Relaxed crystal structures

Co3GeSi2 (P21), relaxed in PBEsol:
{"group": "P2_1", "cell": {"a": 13.384, "b": 4.439, "c": 4.444, "beta": 90.02}, "sites": [["Co", "2a", 0.0497, 0.1389, 0.8915], ["Co", "2a", 0.1279, 0.8566, 0.3917], ["Co", "2a", 0.2231, 0.347, 0.6071], ["Co", "2a", 0.2916, 0.6363, 0.1067], ["Co", "2a", 0.385, 0.1369, 0.8951], ["Co", "2a", 0.4528, 0.8487, 0.3951], ["Ge", "2a", 0.0566, 0.3376, 0.4046], ["Ge", "2a", 0.1189, 0.6553, 0.9073], ["Si", "2a", 0.2269, 0.1506, 0.0938], ["Si", "2a", 0.2869, 0.8361, 0.5909], ["Si", "2a", 0.3884, 0.3355, 0.4082], ["Si", "2a", 0.4494, 0.6503, 0.9069]]}
